Relaxed structures from a DFT study of interstitial N at the coincidence interface of C54 TiSi2(001) with Ti-terminated TiN(111)

They can include metastable forms and reference structures, such as a clean host or a free molecule. Learned potentials proposed many of the starting structures, and made any amorphous part.

A slab (N58Si84Ti118, net moment 9.6 μB), relaxed in r2SCAN with the first 59 atoms held:
260
Lattice="11.873 4.1324 0 2.3153 12.3972 0 0 0 33.44" pbc="T T F"
N 5.993 2.881 12.629
N 10.833 10.036 12.637
N 9.554 12.662 12.638
N 11.152 15.067 12.637
N 1.489 0.721 12.671
N 3.136 3.07 12.661
N 10.489 5.062 12.72
N 7.623 5.269 12.656
N 4.684 5.479 12.679
N 1.853 5.725 12.714
N 12.097 7.457 12.729
N 9.222 7.666 12.7
N 6.315 7.886 12.724
N 3.45 8.088 12.681
N 7.937 10.29 12.687
N 5.061 10.464 12.736
N 2.166 10.709 12.698
N 12.441 12.46 12.67
N 6.671 12.865 12.661
Ti 6.109 4.567 13.722
Ti 10.93 11.698 13.731
Ti 4.564 2.109 13.843
Ti 7.717 6.919 13.849
Ti 9.324 9.356 13.83
Ti 5.141 12.143 13.834
Ti 1.655 2.391 13.873
Ti 8.968 4.285 13.901
Ti 3.227 4.673 13.916
Ti 4.81 7.104 13.888
Ti 1.941 7.447 13.91
Ti 12.232 9.164 13.885
Ti 3.497 9.743 13.884
Ti 8.077 11.992 13.892
Ti 2.341 12.381 13.874
Ti 12.467 14.15 13.855
Ti 9.672 14.332 13.866
Ti 10.572 6.721 13.986
Ti 6.492 9.552 13.988
Si 6.182 6.657 16.047
Si 10.833 9.557 16.049
Si 13.532 13.508 16.039
Si 8.488 13.602 16.032
Si 1.203 1.204 16.094
Si 3.486 2.709 16.054
Si 8.522 5.519 16.061
Si 8.543 10.79 16.062
Si 3.856 11.013 16.078
Si 10.798 15.091 16.07
Ti 6.071 3.892 16.218
Si 3.765 5.577 16.19
Si 1.316 6.602 16.196
Ti 10.915 12.4 16.217
Ti 1.279 3.96 16.28
Ti 10.782 3.991 16.3
Ti 3.899 8.213 16.301
Ti 8.494 8.15 16.286
Ti 6.212 12.269 16.264
Si 6.184 9.599 16.443
Si 10.831 6.714 16.457
Ti 4.488 2.155 6.504
Ti 1.608 2.373 6.51
Ti 8.991 4.333 6.507
Ti 6.106 4.551 6.503
Ti 3.222 4.767 6.507
Ti 10.603 6.722 6.513
Ti 7.722 6.941 6.51
Ti 4.84 7.161 6.512
Ti 1.958 7.377 6.51
Ti 12.215 9.114 6.511
Ti 9.335 9.328 6.511
Ti 6.455 9.548 6.514
Ti 3.575 9.77 6.515
Ti 10.951 11.723 6.502
Ti 8.069 11.939 6.505
Ti 5.189 12.158 6.512
Ti 2.312 12.38 6.511
Ti 12.569 14.12 6.505
Ti 9.687 14.336 6.499
N 2.988 1.429 7.669
N 7.487 3.607 7.662
N 4.602 3.824 7.662
N 1.723 4.041 7.671
N 11.983 5.781 7.675
N 9.105 5.998 7.674
N 6.219 6.217 7.67
N 3.337 6.436 7.67
N 10.717 8.386 7.674
N 7.835 8.604 7.674
N 4.955 8.823 7.676
N 2.077 9.044 7.672
N 12.332 10.782 7.669
N 9.449 10.995 7.667
N 6.569 11.213 7.671
N 3.691 11.435 7.677
N 11.066 13.393 7.661
N 8.183 13.608 7.662
N 12.685 15.787 7.67
Ti 1.488 0.704 8.904
Ti 5.984 2.88 8.884
Ti 3.102 3.097 8.897
Ti 10.485 5.057 8.91
Ti 7.602 5.276 8.893
Ti 4.717 5.49 8.892
Ti 1.841 5.707 8.904
Ti 12.099 7.447 8.909
Ti 9.216 7.665 8.908
Ti 6.334 7.882 8.91
Ti 3.455 8.1 8.91
Ti 10.832 10.054 8.895
Ti 7.947 10.27 8.903
Ti 5.069 10.488 8.909
Ti 2.19 10.711 8.903
Ti 12.447 12.45 8.89
Ti 9.565 12.665 8.885
Ti 6.682 12.879 8.895
Ti 11.183 15.062 8.893
N 4.486 2.151 10.164
N 1.604 2.374 10.187
N 8.989 4.336 10.173
N 6.1 4.553 10.16
N 3.214 4.766 10.177
N 10.604 6.72 10.19
N 7.723 6.94 10.186
N 4.831 7.16 10.185
N 1.955 7.378 10.178
N 12.216 9.111 10.184
N 9.331 9.321 10.183
N 6.448 9.542 10.195
N 3.571 9.765 10.191
N 10.947 11.72 10.165
N 8.058 11.936 10.171
N 5.184 12.152 10.183
N 12.565 14.125 10.173
N 9.678 14.332 10.156
N 14.18 16.515 10.19
Ti 7.493 3.609 11.426
Ti 4.593 3.827 11.432
Ti 6.208 6.224 11.443
Ti 12.336 10.777 11.444
Ti 9.438 10.984 11.431
Ti 11.062 13.397 11.428
Ti 8.186 13.605 11.437
Ti 2.983 1.428 11.451
Ti 1.724 4.044 11.482
Ti 11.985 5.787 11.489
Ti 9.107 5.997 11.475
Ti 3.337 6.426 11.472
Ti 10.723 8.378 11.473
Ti 7.82 8.6 11.484
Ti 4.952 8.828 11.498
Ti 2.057 9.044 11.457
Ti 6.563 11.204 11.478
Ti 3.681 11.436 11.461
Ti 12.684 15.79 11.473
Ti 4.927 1.937 18.231
Ti 12.068 14.342 18.241
Si 7.365 3.339 18.293
Si 2.588 3.352 18.335
Si 4.875 4.688 18.305
Ti 7.313 6.075 18.318
Si 2.54 8.798 18.343
Ti 9.695 10.21 18.316
Si 2.578 11.587 18.33
Si 12.124 11.607 18.31
Si 9.618 12.948 18.291
Si 4.853 12.959 18.306
Si 9.639 4.72 18.381
Ti 2.561 6.077 18.385
Ti 12.088 6.053 18.427
Si 4.996 7.461 18.404
Si 9.686 7.473 18.427
Si 7.317 8.816 18.421
Si 12.013 8.816 18.395
Ti 4.904 10.23 18.413
Si 7.358 11.561 18.363
Si 4.993 3.314 20.424
Si 7.242 12.958 20.446
Ti 9.659 14.336 20.449
Si 0.163 0.518 20.519
Ti 2.576 1.94 20.478
Si 2.53 4.682 20.482
Si 7.277 4.661 20.461
Ti 4.932 6.053 20.492
Ti 9.693 6.064 20.521
Si 7.336 7.447 20.503
Si 2.588 7.471 20.495
Si 12.089 7.478 20.51
Si 4.904 8.808 20.512
Si 9.658 8.84 20.509
Ti 2.549 10.204 20.491
Ti 7.303 10.219 20.518
Ti 12.055 10.238 20.492
Si 4.959 11.631 20.515
Si 9.726 11.624 20.469
Si 11.999 12.968 20.451
Si 12.066 15.716 20.458
Si 1.358 2.611 22.601
Si 6.102 2.61 22.562
Ti 3.767 4.001 22.573
Ti 8.511 3.998 22.6
Si 1.413 5.4 22.586
Si 6.17 5.391 22.591
Si 10.927 5.392 22.641
Si 3.716 6.764 22.624
Si 8.476 6.755 22.608
Ti 6.131 8.146 22.63
Ti 10.878 8.149 22.633
Si 3.769 9.525 22.624
Si 8.532 9.546 22.611
Si 6.061 10.883 22.642
Si 10.829 10.91 22.639
Ti 3.716 12.266 22.639
Ti 8.468 12.284 22.6
Ti 13.233 12.279 22.608
Si 6.127 13.653 22.62
Si 10.88 13.655 22.617
Si 13.173 15.018 22.611
Si 1.368 1.279 24.749
Si 3.691 2.636 24.718
Ti 1.375 4.021 24.721
Ti 6.119 3.988 24.72
Si 3.81 5.388 24.715
Si 8.536 5.42 24.73
Si 1.415 6.735 24.732
Si 6.13 6.731 24.747
Ti 8.518 8.151 24.726
Si 8.482 10.891 24.736
Si 8.42 13.68 24.729
Si 13.259 13.652 24.741
Ti 10.887 3.994 24.802
Si 10.812 6.753 24.778
Ti 3.771 8.155 24.797
Si 6.187 9.523 24.779
Si 10.935 9.524 24.774
Si 3.718 10.86 24.755
Ti 6.075 12.259 24.817
Si 10.768 15.041 24.751
Ti 10.86 12.287 24.854
Si 9.523 4.658 26.844
Si 5.027 4.817 26.841
Ti 11.971 14.289 26.82
Ti 4.861 2.101 26.863
Si 2.442 3.233 26.856
Si 7.348 3.366 26.934
Ti 2.639 5.935 26.869
Ti 11.988 6.038 26.9
Ti 7.358 6.094 26.913
Si 5.085 7.408 26.875
Si 9.694 7.589 26.917
Si 12.04 8.735 26.936
Si 2.378 8.824 26.886
Si 7.381 8.793 26.924
Ti 4.965 10.186 26.878
Ti 9.754 10.286 26.865
Si 12.274 11.394 26.887
Si 2.68 11.486 26.886
Si 7.465 11.54 26.871
Si 4.733 13.066 26.883
Si 9.419 13.156 26.884
N 3.747 4.012 27.731
